Relaxed structures from a DFT study of Mn on Rh's site at the antiphase boundary on (110) in RhAl (Pm-3m)

They can include metastable forms and reference structures, such as a clean host or a free molecule. Learned potentials proposed many of the starting structures, and made any amorphous part.

A guest at one site (Al66MnRh65, net moment 3.1 μB), relaxed in r2SCAN:
132
Lattice="0 8.4251 0 -8.9361 0 0 -1.4894 0.828 23.3657" pbc="T T T"
Rh -8.939 1.665 0.93
Rh -5.955 1.666 0.924
Rh -2.97 1.665 0.93
Al -7.441 3.773 0.923
Al -4.469 3.773 0.922
Al -1.487 3.774 0.927
Rh -8.931 5.878 0.92
Rh -5.955 5.878 0.919
Rh -2.979 5.878 0.92
Al -7.441 7.982 0.923
Al -4.469 7.982 0.923
Al -1.487 7.981 0.927
Al -7.444 1.664 3.038
Al -4.466 1.664 3.037
Al -1.487 1.664 3.043
Rh -8.933 3.772 3.02
Rh -5.955 3.771 3.019
Rh -2.976 3.772 3.02
Al -7.444 5.876 3.036
Al -4.466 5.876 3.036
Al -1.487 5.876 3.036
Rh -8.933 7.983 3.02
Rh -5.955 7.984 3.019
Rh -2.976 7.982 3.02
Rh -8.934 1.662 5.117
Rh -5.956 1.662 5.117
Rh -2.978 1.662 5.117
Al -7.445 3.767 5.145
Al -4.466 3.767 5.145
Al -1.487 3.767 5.145
Rh -8.934 5.874 5.116
Rh -5.956 5.875 5.116
Rh -2.977 5.875 5.116
Al -7.445 7.979 5.145
Al -4.466 7.979 5.145
Al -1.487 7.979 5.145
Rh -8.934 3.756 7.2
Rh -5.956 3.756 7.2
Rh -2.977 3.756 7.2
Rh -8.934 7.968 7.2
Rh -5.956 7.968 7.2
Rh -2.977 7.969 7.2
Al -7.444 1.649 7.272
Al -4.465 1.649 7.272
Al -1.487 1.649 7.272
Al -7.444 5.862 7.272
Al -4.465 5.861 7.271
Al -1.486 5.862 7.272
Rh -8.933 1.576 9.303
Rh -5.953 1.576 9.302
Rh -2.974 1.576 9.303
Rh -8.932 5.789 9.303
Rh -5.953 5.789 9.303
Rh -2.975 5.788 9.303
Al -7.445 3.698 9.385
Al -4.466 3.699 9.386
Al -1.487 3.699 9.385
Al -7.445 7.911 9.386
Al -4.466 7.911 9.386
Al -1.487 7.911 9.386
Al -8.932 0.462 11.606
Al -5.953 0.462 11.606
Al -2.974 0.462 11.606
Al -8.931 4.675 11.606
Al -5.954 4.675 11.606
Al -2.975 4.675 11.606
Rh -7.445 2.584 11.688
Rh -4.468 2.585 11.688
Rh -1.486 2.585 11.687
Rh -7.445 6.798 11.689
Rh -4.465 6.797 11.689
Rh -1.487 6.797 11.689
Al -8.933 2.512 13.719
Al -5.955 2.512 13.719
Al -2.976 2.512 13.712
Al -8.932 6.724 13.72
Al -5.955 6.724 13.72
Al -2.975 6.724 13.721
Rh -7.442 4.617 13.793
Rh -4.464 4.618 13.792
Rh -1.485 4.618 13.793
Rh -7.443 8.83 13.793
Rh -4.464 8.829 13.792
Rh -1.485 8.828 13.792
Al -2.975 4.609 15.846
Al -2.975 8.816 15.846
Rh -7.443 2.498 15.874
Rh -4.457 2.498 15.867
Rh -1.492 2.498 15.868
Al -8.929 4.607 15.851
Al -5.957 4.608 15.85
Rh -7.442 6.711 15.881
Rh -4.466 6.711 15.878
Rh -1.483 6.711 15.879
Al -8.929 8.817 15.851
Al -5.957 8.817 15.851
Al -8.961 2.496 17.921
Al -5.925 2.496 17.921
Al -2.975 2.496 17.968
Rh -7.443 4.575 18.004
Rh -4.461 4.603 17.972
Rh -1.49 4.603 17.973
Al -8.926 6.708 17.956
Al -5.96 6.708 17.956
Al -2.975 6.708 17.956
Rh -7.443 8.839 18.005
Rh -4.461 8.812 17.973
Rh -1.489 8.812 17.973
Mn -7.444 2.494 20.07
Rh -4.502 2.494 20.076
Rh -1.449 2.494 20.076
Al -8.961 4.637 20.073
Al -5.926 4.637 20.073
Al -2.976 4.582 20.073
Rh -7.444 6.706 20.076
Rh -4.453 6.706 20.077
Rh -1.498 6.706 20.076
Al -8.961 8.776 20.074
Al -5.926 8.776 20.073
Al -2.976 8.832 20.073
Al -8.961 2.493 22.22
Al -5.927 2.493 22.22
Al -2.976 2.494 22.173
Rh -7.444 4.574 22.154
Rh -4.462 4.601 22.185
Rh -1.491 4.601 22.185
Al -8.928 6.706 22.186
Al -5.961 6.706 22.186
Al -2.976 6.706 22.187
Rh -7.444 8.838 22.155
Rh -4.461 8.811 22.185
Rh -1.491 8.811 22.185

A guest at one site (Al66MnRh65, net moment 4 μB), relaxed in r2SCAN:
132
Lattice="0 8.4251 0 -8.9361 0 0 -1.4894 0.828 23.3657" pbc="T T T"
Rh -8.933 1.668 0.92
Rh -5.955 1.669 0.919
Rh -2.976 1.669 0.92
Al -7.444 3.775 0.922
Al -4.466 3.775 0.921
Al -1.486 3.775 0.921
Rh -8.933 5.881 0.92
Rh -5.955 5.882 0.92
Rh -2.976 5.881 0.919
Al -7.444 7.987 0.924
Al -4.465 7.987 0.923
Al -1.487 7.987 0.923
Al -7.444 1.669 3.034
Al -4.466 1.668 3.033
Al -1.487 1.668 3.033
Rh -8.934 3.776 3.019
Rh -5.955 3.776 3.019
Rh -2.976 3.777 3.017
Al -7.444 5.882 3.033
Al -4.466 5.883 3.032
Al -1.488 5.883 3.032
Rh -8.933 7.988 3.021
Rh -5.956 7.989 3.021
Rh -2.976 7.988 3.019
Rh -8.935 1.669 5.118
Rh -5.955 1.669 5.119
Rh -2.977 1.667 5.116
Al -7.445 3.773 5.138
Al -4.461 3.773 5.134
Al -1.494 3.773 5.134
Rh -8.936 5.883 5.119
Rh -5.956 5.882 5.118
Rh -2.978 5.884 5.117
Al -7.445 7.989 5.145
Al -4.468 7.988 5.144
Al -1.487 7.988 5.144
Rh -8.945 3.76 7.191
Rh -5.947 3.76 7.192
Rh -2.978 3.761 7.199
Rh -8.934 7.989 7.211
Rh -5.957 7.989 7.211
Rh -2.977 7.98 7.205
Al -7.445 1.658 7.281
Al -4.465 1.658 7.278
Al -1.489 1.658 7.278
Al -7.445 5.879 7.261
Al -4.461 5.872 7.27
Al -1.493 5.872 7.269
Rh -2.975 1.592 9.314
Al -7.447 3.766 9.277
Rh -8.936 5.814 9.293
Rh -5.953 5.813 9.294
Rh -2.975 5.782 9.309
Rh -8.921 1.612 9.355
Rh -5.965 1.611 9.356
Al -4.471 3.711 9.39
Al -1.484 3.71 9.39
Al -7.446 7.934 9.395
Al -4.451 7.915 9.379
Al -1.504 7.916 9.379
Al -2.974 0.473 11.609
Mn -7.444 2.467 11.552
Al -2.973 4.627 11.61
Al -8.955 4.71 11.602
Al -5.929 4.711 11.602
Al -9.012 8.786 11.615
Al -5.873 8.786 11.616
Rh -4.54 2.577 11.705
Rh -1.413 2.576 11.707
Rh -7.443 6.783 11.692
Rh -4.437 6.772 11.699
Rh -1.514 6.772 11.699
Al -2.975 2.503 13.713
Rh -7.442 4.563 13.745
Al -8.929 6.713 13.726
Al -5.956 6.713 13.725
Al -2.974 6.711 13.742
Rh -7.442 8.865 13.739
Al -8.955 2.502 13.771
Al -5.93 2.502 13.771
Rh -4.462 4.603 13.794
Rh -1.485 4.603 13.794
Rh -4.457 8.821 13.8
Rh -1.49 8.821 13.8
Al -8.926 4.601 15.848
Al -5.959 4.601 15.847
Al -8.927 8.812 15.849
Al -5.958 8.812 15.849
Rh -7.442 2.491 15.877
Rh -4.457 2.492 15.89
Rh -1.49 2.492 15.891
Al -2.974 4.6 15.857
Rh -7.442 6.71 15.862
Rh -4.468 6.704 15.876
Rh -1.48 6.704 15.877
Al -2.974 8.811 15.863
Al -8.932 2.493 17.966
Al -5.953 2.493 17.966
Al -2.975 2.493 17.974
Rh -7.443 4.599 17.97
Rh -4.465 4.6 17.976
Rh -1.485 4.6 17.977
Al -8.931 6.706 17.963
Al -5.955 6.706 17.963
Al -2.975 6.705 17.964
Rh -7.443 8.813 17.975
Rh -4.465 8.809 17.977
Rh -1.484 8.809 17.978
Rh -7.443 2.495 20.078
Rh -4.465 2.493 20.078
Rh -1.485 2.493 20.078
Al -8.933 4.6 20.073
Al -5.954 4.6 20.073
Al -2.975 4.601 20.073
Rh -7.444 6.706 20.075
Rh -4.465 6.706 20.077
Rh -1.486 6.706 20.077
Al -8.932 8.812 20.074
Al -5.955 8.812 20.074
Al -2.975 8.812 20.074
Al -8.933 2.495 22.182
Al -5.955 2.495 22.182
Al -2.976 2.495 22.182
Rh -7.444 4.602 22.181
Rh -4.465 4.601 22.181
Rh -1.486 4.601 22.181
Al -8.933 6.708 22.181
Al -5.955 6.708 22.181
Al -2.976 6.708 22.181
Rh -7.444 8.813 22.181
Rh -4.465 8.814 22.181
Rh -1.486 8.813 22.181

A guest at one site (Al66MnRh65, net moment 3.3 μB), relaxed in r2SCAN:
132
Lattice="0 8.4251 0 -8.9361 0 0 -1.4894 0.828 23.3657" pbc="T T T"
Rh -8.933 1.666 0.919
Rh -5.955 1.667 0.919
Rh -2.976 1.666 0.919
Al -7.444 3.772 0.923
Al -4.465 3.772 0.923
Al -1.486 3.772 0.923
Rh -8.933 5.878 0.919
Rh -5.955 5.878 0.919
Rh -2.976 5.879 0.92
Al -7.444 7.984 0.924
Al -4.465 7.984 0.924
Al -1.487 7.984 0.923
Al -7.444 1.665 3.032
Al -4.466 1.665 3.031
Al -1.487 1.665 3.031
Rh -8.934 3.772 3.018
Rh -5.955 3.772 3.018
Rh -2.976 3.772 3.017
Al -7.444 5.877 3.033
Al -4.466 5.877 3.033
Al -1.487 5.877 3.033
Rh -8.934 7.984 3.017
Rh -5.955 7.984 3.017
Rh -2.976 7.985 3.017
Rh -8.935 1.664 5.113
Rh -5.955 1.663 5.112
Rh -2.977 1.664 5.112
Al -7.445 3.769 5.141
Al -4.466 3.769 5.141
Al -1.487 3.769 5.141
Rh -8.934 5.875 5.115
Rh -5.956 5.876 5.114
Rh -2.977 5.876 5.114
Al -7.445 7.98 5.14
Al -4.467 7.98 5.139
Al -1.486 7.98 5.139
Rh -8.934 3.76 7.199
Rh -5.956 3.761 7.199
Rh -2.977 3.76 7.198
Rh -8.934 7.969 7.196
Rh -5.956 7.969 7.197
Rh -2.977 7.97 7.194
Al -7.444 1.651 7.258
Al -4.461 1.652 7.263
Al -1.49 1.652 7.264
Al -7.444 5.864 7.274
Al -4.467 5.862 7.271
Al -1.484 5.863 7.271
Rh -8.933 1.588 9.285
Rh -5.952 1.588 9.285
Rh -2.975 1.58 9.301
Rh -8.929 5.796 9.314
Rh -5.956 5.796 9.315
Rh -2.974 5.792 9.303
Al -7.445 3.698 9.386
Al -4.466 3.704 9.383
Al -1.488 3.704 9.383
Al -7.445 7.914 9.381
Al -4.458 7.912 9.367
Al -1.496 7.912 9.367
Al -8.98 0.47 11.536
Al -5.906 0.47 11.538
Al -2.974 0.461 11.612
Al -8.924 4.672 11.607
Al -5.96 4.671 11.607
Al -2.975 4.678 11.601
Rh -7.445 2.538 11.732
Rh -4.459 2.588 11.69
Rh -1.494 2.589 11.69
Rh -4.469 6.8 11.689
Rh -1.484 6.8 11.689
Rh -7.444 6.848 11.759
Al -2.975 2.486 13.724
Al -8.969 2.555 13.725
Al -5.917 2.554 13.725
Al -8.979 6.665 13.738
Al -5.907 6.665 13.738
Al -2.975 6.741 13.721
Mn -7.444 8.807 13.732
Rh -7.442 4.615 13.796
Rh -4.445 4.613 13.799
Rh -1.503 4.613 13.799
Rh -4.512 8.825 13.801
Rh -1.435 8.825 13.801
Rh -7.443 2.458 15.842
Rh -7.443 6.743 15.846
Al -2.975 8.816 15.845
Rh -4.461 2.494 15.883
Rh -1.488 2.494 15.883
Al -8.928 4.602 15.858
Al -5.958 4.602 15.858
Al -2.975 4.602 15.864
Rh -4.459 6.708 15.887
Rh -1.491 6.708 15.887
Al -8.959 8.815 15.898
Al -5.926 8.815 15.898
Al -8.929 2.495 17.962
Al -5.958 2.495 17.962
Al -2.975 2.495 17.969
Rh -7.443 4.6 17.969
Rh -4.468 4.599 17.978
Rh -1.483 4.599 17.978
Al -8.93 6.705 17.964
Al -5.957 6.705 17.964
Al -2.975 6.705 17.972
Rh -7.443 8.812 17.98
Rh -4.459 8.812 17.989
Rh -1.492 8.812 17.989
Rh -7.444 2.493 20.076
Rh -4.466 2.494 20.079
Rh -1.486 2.494 20.079
Al -8.932 4.6 20.076
Al -5.955 4.6 20.076
Al -2.976 4.599 20.076
Rh -7.444 6.706 20.077
Rh -4.466 6.704 20.08
Rh -1.486 6.704 20.08
Al -8.933 8.812 20.078
Al -5.954 8.812 20.078
Al -2.976 8.812 20.085
Al -8.933 2.494 22.182
Al -5.955 2.494 22.182
Al -2.976 2.494 22.182
Rh -7.444 4.6 22.181
Rh -4.465 4.6 22.182
Rh -1.486 4.6 22.182
Al -8.933 6.706 22.183
Al -5.955 6.706 22.183
Al -2.976 6.705 22.183
Rh -7.444 8.813 22.183
Rh -4.466 8.812 22.183
Rh -1.486 8.812 22.183

A guest at one site (Al66MnRh65, net moment 3.2 μB), relaxed in r2SCAN:
132
Lattice="0 8.4251 0 -8.9361 0 0 -1.4894 0.828 23.3657" pbc="T T T"
Rh -8.933 1.666 0.921
Rh -5.955 1.666 0.921
Rh -2.977 1.666 0.921
Al -7.444 3.772 0.924
Al -4.466 3.772 0.924
Al -1.487 3.772 0.924
Rh -8.933 5.878 0.92
Rh -5.955 5.878 0.92
Rh -2.976 5.878 0.921
Al -7.444 7.984 0.924
Al -4.465 7.984 0.924
Al -1.487 7.983 0.925
Al -7.444 1.664 3.034
Al -4.466 1.665 3.034
Al -1.487 1.664 3.033
Rh -8.933 3.772 3.018
Rh -5.955 3.772 3.018
Rh -2.976 3.772 3.018
Al -7.445 5.877 3.034
Al -4.466 5.877 3.033
Al -1.487 5.877 3.033
Rh -8.933 7.984 3.018
Rh -5.955 7.984 3.019
Rh -2.976 7.984 3.018
Rh -8.934 1.663 5.114
Rh -5.956 1.663 5.113
Rh -2.977 1.663 5.113
Al -7.445 3.768 5.142
Al -4.466 3.768 5.141
Al -1.487 3.768 5.141
Rh -8.934 5.875 5.114
Rh -5.956 5.875 5.114
Rh -2.977 5.875 5.113
Al -7.445 7.98 5.142
Al -4.466 7.98 5.142
Al -1.487 7.98 5.142
Rh -8.934 3.757 7.198
Rh -5.956 3.757 7.198
Rh -2.977 3.758 7.196
Rh -8.934 7.969 7.198
Rh -5.956 7.969 7.198
Rh -2.977 7.969 7.195
Al -7.444 1.649 7.268
Al -4.466 1.649 7.268
Al -1.485 1.65 7.268
Al -7.444 5.863 7.27
Al -4.465 5.863 7.269
Al -1.486 5.863 7.269
Rh -8.93 1.576 9.3
Rh -5.955 1.575 9.3
Rh -2.974 1.575 9.295
Rh -8.933 5.791 9.302
Rh -5.952 5.791 9.302
Rh -2.975 5.794 9.3
Al -7.444 3.701 9.382
Al -4.465 3.701 9.376
Al -1.489 3.701 9.377
Al -7.445 7.91 9.385
Al -4.466 7.912 9.382
Al -1.487 7.912 9.383
Al -8.93 0.461 11.606
Al -5.955 0.461 11.605
Al -2.974 0.457 11.599
Al -8.931 4.675 11.605
Al -5.953 4.675 11.605
Al -2.974 4.681 11.599
Rh -7.445 2.587 11.679
Rh -4.451 2.586 11.671
Rh -1.503 2.586 11.671
Rh -7.445 6.795 11.702
Rh -4.471 6.799 11.691
Rh -1.482 6.799 11.691
Al -8.971 2.514 13.668
Al -5.917 2.514 13.669
Al -2.975 2.512 13.728
Al -8.927 6.725 13.722
Al -5.96 6.725 13.721
Al -2.976 6.725 13.716
Rh -7.442 4.584 13.832
Rh -4.458 4.619 13.791
Rh -1.49 4.619 13.791
Rh -4.46 8.829 13.793
Rh -1.489 8.83 13.794
Rh -7.442 8.865 13.838
Mn -7.444 2.49 15.845
Rh -4.508 2.496 15.883
Rh -1.441 2.496 15.883
Al -8.966 4.647 15.854
Al -5.92 4.647 15.854
Al -2.975 4.583 15.853
Rh -7.443 6.709 15.882
Rh -4.449 6.708 15.883
Rh -1.501 6.708 15.883
Al -8.968 8.771 15.858
Al -5.918 8.772 15.858
Al -2.975 8.838 15.853
Rh -7.444 4.568 17.946
Rh -7.444 8.844 17.948
Al -8.961 2.494 18.006
Al -5.926 2.494 18.006
Al -2.976 2.494 17.955
Rh -4.461 4.599 17.982
Rh -1.489 4.599 17.982
Al -8.927 6.706 17.969
Al -5.96 6.706 17.969
Al -2.975 6.706 17.972
Rh -4.461 8.811 17.983
Rh -1.49 8.811 17.983
Rh -7.444 2.493 20.082
Rh -4.459 2.493 20.09
Rh -1.492 2.493 20.09
Al -8.93 4.601 20.074
Al -5.958 4.601 20.073
Al -2.976 4.601 20.079
Rh -7.444 6.705 20.074
Rh -4.468 6.705 20.078
Rh -1.484 6.705 20.079
Al -8.93 8.811 20.074
Al -5.958 8.811 20.074
Al -2.976 8.81 20.08
Al -8.933 2.493 22.186
Al -5.955 2.493 22.186
Al -2.976 2.493 22.192
Rh -7.444 4.6 22.181
Rh -4.465 4.601 22.183
Rh -1.486 4.601 22.184
Al -8.932 6.706 22.184
Al -5.955 6.706 22.184
Al -2.976 6.706 22.184
Rh -7.444 8.812 22.182
Rh -4.466 8.811 22.184
Rh -1.486 8.811 22.184

A guest at one site (Al66MnRh65, net moment 2.3 μB), relaxed in r2SCAN:
132
Lattice="0 8.4251 0 -8.9361 0 0 -1.4894 0.828 23.3657" pbc="T T T"
Rh -5.944 1.643 0.899
Rh -8.927 1.659 0.916
Rh -2.968 1.665 0.921
Al -7.436 3.762 0.925
Al -4.467 3.768 0.926
Al -1.481 3.766 0.924
Rh -8.934 5.87 0.922
Rh -5.953 5.878 0.915
Rh -2.969 5.873 0.924
Al -7.438 7.97 0.924
Al -4.444 7.975 0.95
Al -1.48 7.98 0.915
Al -7.436 1.658 3.029
Al -4.463 1.66 3.032
Al -1.48 1.66 3.032
Rh -8.928 3.765 3.018
Rh -5.951 3.763 3.021
Rh -2.972 3.766 3.019
Al -7.438 5.87 3.032
Al -4.463 5.87 3.035
Al -1.482 5.871 3.034
Rh -8.928 7.979 3.018
Rh -5.95 7.978 3.022
Rh -2.966 7.98 3.024
Rh -8.93 1.658 5.114
Rh -5.951 1.657 5.115
Rh -2.972 1.659 5.115
Al -7.441 3.762 5.145
Al -4.462 3.762 5.145
Al -1.483 3.762 5.144
Rh -8.93 5.87 5.114
Rh -5.952 5.87 5.116
Rh -2.972 5.87 5.116
Al -7.441 7.975 5.144
Al -4.462 7.975 5.144
Al -1.481 7.975 5.146
Rh -8.931 3.753 7.2
Rh -5.953 3.753 7.201
Rh -2.974 3.753 7.2
Rh -8.931 7.966 7.2
Rh -5.952 7.966 7.2
Rh -2.973 7.966 7.2
Al -7.441 1.646 7.271
Al -4.462 1.646 7.271
Al -1.483 1.646 7.271
Al -7.441 5.858 7.272
Al -4.462 5.859 7.271
Al -1.483 5.859 7.272
Rh -8.93 1.574 9.303
Rh -5.952 1.574 9.303
Rh -2.973 1.574 9.303
Rh -8.93 5.787 9.303
Rh -5.951 5.787 9.303
Rh -2.973 5.787 9.303
Al -7.443 3.697 9.387
Al -4.464 3.697 9.387
Al -1.485 3.697 9.387
Al -7.443 7.909 9.388
Al -4.464 7.91 9.387
Al -1.485 7.909 9.387
Al -8.934 0.463 11.607
Al -5.955 0.463 11.607
Al -2.977 0.463 11.608
Al -8.934 4.676 11.608
Al -5.955 4.676 11.608
Al -2.977 4.676 11.608
Rh -7.447 2.586 11.691
Rh -4.468 2.586 11.691
Rh -1.489 2.586 11.691
Rh -7.447 6.798 11.691
Rh -4.468 6.798 11.691
Rh -1.489 6.798 11.692
Al -8.936 2.514 13.723
Al -5.957 2.514 13.723
Al -2.979 2.514 13.723
Al -8.936 6.726 13.723
Al -5.957 6.726 13.724
Al -2.979 6.726 13.723
Rh -7.446 4.62 13.794
Rh -4.467 4.619 13.795
Rh -1.488 4.619 13.794
Rh -7.446 8.832 13.794
Rh -4.468 8.832 13.794
Rh -1.489 8.832 13.795
Al -8.936 4.61 15.849
Al -5.958 4.611 15.85
Al -2.981 8.822 15.848
Rh -7.446 2.502 15.879
Rh -4.468 2.502 15.88
Rh -1.49 2.502 15.879
Al -2.979 4.61 15.851
Rh -7.447 6.715 15.879
Rh -4.468 6.714 15.88
Rh -1.49 6.714 15.879
Al -8.936 8.822 15.85
Al -5.958 8.823 15.85
Al -8.935 2.503 17.96
Al -5.96 2.502 17.963
Al -2.98 2.502 17.96
Rh -7.448 4.61 17.973
Rh -4.471 4.608 17.977
Rh -1.49 4.606 17.976
Al -8.935 6.713 17.963
Al -5.962 6.715 17.966
Al -2.982 6.712 17.963
Rh -7.448 8.819 17.972
Rh -4.47 8.819 17.977
Rh -1.496 8.817 17.97
Al -8.954 8.822 20.045
Rh -7.446 2.494 20.079
Rh -4.464 2.502 20.073
Rh -1.493 2.5 20.071
Al -8.931 4.604 20.069
Al -5.962 4.611 20.07
Al -2.981 4.607 20.071
Rh -7.455 6.73 20.096
Rh -4.472 6.713 20.079
Rh -1.494 6.707 20.074
Al -5.96 8.828 20.071
Al -2.982 8.818 20.08
Al -8.93 2.496 22.169
Al -5.936 2.521 22.174
Al -2.974 2.483 22.179
Rh -7.444 4.6 22.18
Rh -4.461 4.607 22.181
Rh -1.491 4.594 22.179
Al -8.952 6.679 22.186
Al -5.958 6.705 22.192
Al -2.977 6.717 22.182
Mn -7.444 8.813 22.18
Rh -4.488 8.818 22.186
Rh -1.464 8.807 22.174
